Relaxed point defects in Tm4N2S3 (C2/m)

Each is one defect in a periodic cell, named by the atoms that it adds and removes. Nearby atoms may have rearranged, and its site needn't be the most stable one. Unless it was free, the lattice is the bulk crystal's, which may come from another functional.

Ca in place of one Tm atom (CaN12S18Tm23, charge +1), loosely relaxed in r2SCAN:
54
Lattice="5.9725 0 -7.5988 6.7052 0 7.6404 0 -11.251 0" pbc="T T T"
S 5.979 -7.487 -7.581
Tm 6.911 -7.509 -4.899
N 5.631 -5.62 -4.867
Tm 6.895 -3.74 -4.943
N 5.613 -1.875 -4.85
Tm 6.918 -0.011 -4.901
N 5.626 -9.388 -4.821
N 6.673 -3.747 -2.764
N 6.667 -7.498 -2.719
Tm 5.387 -5.617 -2.693
Tm 5.395 -1.87 -2.68
N 6.685 -0.005 -2.728
Tm 5.414 -9.384 -2.646
S 3.421 -3.695 -1.756
S 9.807 -5.625 -1.668
S 3.492 -11.213 -1.642
S 9.77 -9.296 -1.563
S 3.507 -7.478 -1.61
S 9.847 -1.862 -1.624
Tm 1.598 -1.757 -1.39
Tm 7.941 -7.477 -1.055
Tm 1.665 -5.586 -1.139
Tm 7.998 -3.753 -1.143
Tm 7.984 -0.001 -1.076
Tm 1.717 -9.321 -1.04
S 6.313 -5.623 0.014
S 6.357 -1.912 0.003
S 0.033 -0.01 0.014
S 6.381 -9.417 0.134
Tm 11.054 -5.655 1.119
Tm 4.614 -3.767 1.096
Tm 11.028 -1.887 1.136
Tm 11.012 -9.376 1.196
Tm 4.679 -7.554 1.168
Ca 4.633 -0.089 1.193
S 2.838 -5.643 1.623
S 9.238 -3.837 1.611
S 2.75 -1.947 1.551
S 9.199 -0.031 1.645
S 2.837 -9.366 1.725
S 9.207 -7.515 1.754
Tm 7.409 -2.131 2.444
Tm 7.27 -5.692 2.681
N 5.987 -3.809 2.734
Tm 7.393 -9.387 2.845
N 6.028 -7.574 2.812
N 6.364 -0.471 3.369
N 7.059 -1.335 4.49
N 7.016 -5.586 4.861
Tm 5.652 -3.828 4.872
N 7.045 -9.288 4.978
Tm 5.759 -7.458 4.987
Tm 5.65 -11.001 5.251
S 6.7 -3.679 7.5

Ca in place of one Tm atom (CaN12S18Tm23, charge +3), loosely relaxed in r2SCAN:
54
Lattice="5.9725 0 -7.5988 6.7052 0 7.6404 0 -11.251 0" pbc="T T T"
Tm 6.921 -11.232 -4.866
Tm 6.921 -7.505 -4.904
N 5.639 -5.618 -4.874
Tm 6.898 -3.76 -4.928
N 5.637 -1.868 -4.868
N 5.632 -9.385 -4.816
N 6.663 -3.746 -2.767
Tm 5.406 -9.362 -2.652
N 6.663 -7.495 -2.725
Tm 5.386 -5.627 -2.696
Tm 5.391 -1.878 -2.705
N 6.658 -0.001 -2.704
S 3.382 -0.017 -1.762
S 9.813 -5.635 -1.682
S 3.439 -3.703 -1.671
S 3.502 -7.488 -1.628
S 9.874 -1.849 -1.645
S 9.765 -9.289 -1.542
Tm 8.006 -3.753 -1.169
Tm 1.704 -9.311 -1.085
Tm 7.939 -7.459 -1.069
Tm 1.67 -5.62 -1.131
Tm 7.982 -0.003 -1.074
Tm 1.817 -1.861 -0.82
S 0.044 -11.247 0.034
S 0.003 -7.507 -0.003
S 6.324 -5.613 0.011
S 6.345 -1.915 0
S 6.394 -9.386 0.129
Ca 4.555 -11.249 0.853
Tm 4.659 -7.526 1.146
Tm 11.072 -5.669 1.112
Tm 4.65 -3.805 1.104
Tm 11.003 -9.368 1.224
Tm 11.021 -1.869 1.15
S 2.836 -5.633 1.628
S 9.266 -3.848 1.6
S 2.82 -1.915 1.608
S 2.828 -9.36 1.673
S 9.151 -0.02 1.686
S 9.21 -7.486 1.754
Tm 7.453 -2.203 2.359
Tm 7.294 -5.682 2.683
Tm 7.409 -9.214 2.762
N 6.024 -7.524 2.793
N 6.016 -3.793 2.751
N 6.4 -0.555 3.472
N 6.853 -1.393 4.368
N 7.022 -9.328 4.915
N 7.016 -5.609 4.867
Tm 5.636 -3.913 4.896
Tm 5.736 -7.457 4.975
Tm 5.629 -10.952 5.344
S 6.693 -3.683 7.495

Ca in place of one Tm atom (CaN12S18Tm23, atomic moments summing to 0.8 μB), loosely relaxed in r2SCAN:
54
Lattice="5.9725 0 -7.5988 6.7052 0 7.6404 0 -11.251 0" pbc="T T T"
Tm 6.892 -7.507 -4.919
Tm 6.891 -3.744 -4.917
Tm 6.895 0 -4.914
N 5.605 -9.378 -4.834
N 5.613 -5.626 -4.842
N 5.604 -1.872 -4.832
Tm 5.417 -9.38 -2.657
N 6.691 -7.5 -2.738
Tm 5.414 -5.626 -2.664
N 6.69 -3.751 -2.735
Tm 5.417 -1.872 -2.655
N 6.692 -0.001 -2.734
S 3.471 0 -1.704
S 9.842 -9.378 -1.615
S 3.496 -7.508 -1.641
S 9.841 -5.625 -1.624
S 3.499 -3.747 -1.637
S 9.84 -1.877 -1.614
Tm 1.689 -9.384 -1.103
Tm 8.01 -7.501 -1.094
Tm 1.676 -5.627 -1.115
Tm 8.008 -3.751 -1.089
Tm 1.691 -1.872 -1.096
Tm 8.006 -0.001 -1.083
S 6.376 -9.356 0.036
S 6.337 -5.625 0.026
S 6.376 -1.89 0.046
S 12.667 -0.001 0.035
Ca 4.605 -11.246 1.088
Tm 4.651 -7.51 1.132
Tm 11.017 -5.625 1.146
Tm 4.653 -3.738 1.137
Tm 11 -9.369 1.159
Tm 11 -1.883 1.16
S 2.771 -9.325 1.631
S 2.834 -5.625 1.646
S 2.776 -1.923 1.644
S 9.192 -7.48 1.676
S 9.191 -3.77 1.679
S 9.193 0 1.669
Tm 7.31 -9.332 2.684
Tm 7.257 -5.625 2.7
Tm 7.313 -1.915 2.705
N 5.981 -7.504 2.781
N 5.984 -3.746 2.785
N 6.115 -11.242 2.852
N 7.055 -9.401 4.872
N 7.059 -5.63 4.878
N 7.06 -1.866 4.886
Tm 5.773 -7.497 4.955
Tm 5.778 -3.757 4.96
Tm 5.765 -0.011 5.02
S 6.701 -7.507 7.619
S 6.701 -3.749 7.626

Ca in place of one Tm atom (CaN12S18Tm23, charge +2, atomic moments summing to 0.7 μB), loosely relaxed in r2SCAN:
54
Lattice="5.9725 0 -7.5988 6.7052 0 7.6404 0 -11.251 0" pbc="T T T"
Tm 6.931 -11.243 -4.887
Tm 6.928 -7.495 -4.907
N 5.647 -5.61 -4.874
Tm 6.909 -3.738 -4.949
N 5.633 -1.864 -4.861
N 5.643 -9.375 -4.821
N 6.683 -3.734 -2.772
N 6.68 -11.247 -2.716
Tm 5.423 -9.361 -2.658
N 6.676 -7.486 -2.727
Tm 5.398 -5.608 -2.699
Tm 5.405 -1.87 -2.701
S 3.421 -11.211 -1.799
S 9.811 -5.623 -1.671
S 3.442 -3.696 -1.721
S 9.776 -9.291 -1.552
S 3.512 -7.47 -1.627
S 9.861 -1.842 -1.631
Tm 8.007 -3.743 -1.153
Tm 1.653 -1.796 -1.226
Tm 7.989 -11.242 -1.072
Tm 1.709 -9.293 -1.074
Tm 7.947 -7.467 -1.065
Tm 1.671 -5.594 -1.138
S 0.047 -11.235 0.045
S 0.005 -7.493 0.006
S 6.326 -5.611 0.011
S 6.364 -1.899 0.02
S 6.388 -9.398 0.132
Ca 4.493 -0.023 0.795
Tm 11.073 -5.658 1.115
Tm 4.627 -3.766 1.091
Tm 11.027 -1.87 1.148
Tm 11.009 -9.369 1.219
Tm 4.674 -7.533 1.153
S 2.755 -1.92 1.487
S 2.845 -5.629 1.618
S 9.263 -3.848 1.607
S 2.831 -9.356 1.677
S 9.168 -0.021 1.661
S 9.206 -7.497 1.764
Tm 7.448 -2.193 2.432
Tm 7.279 -5.687 2.683
N 5.995 -3.797 2.742
Tm 7.4 -9.292 2.805
N 6.03 -7.548 2.801
N 6.5 -0.606 3.569
N 7.058 -1.425 4.561
N 7.023 -9.3 4.947
N 7.015 -5.59 4.863
Tm 5.646 -3.858 4.886
Tm 5.743 -7.451 4.981
Tm 5.66 -10.985 5.34
S 6.694 -3.676 7.496
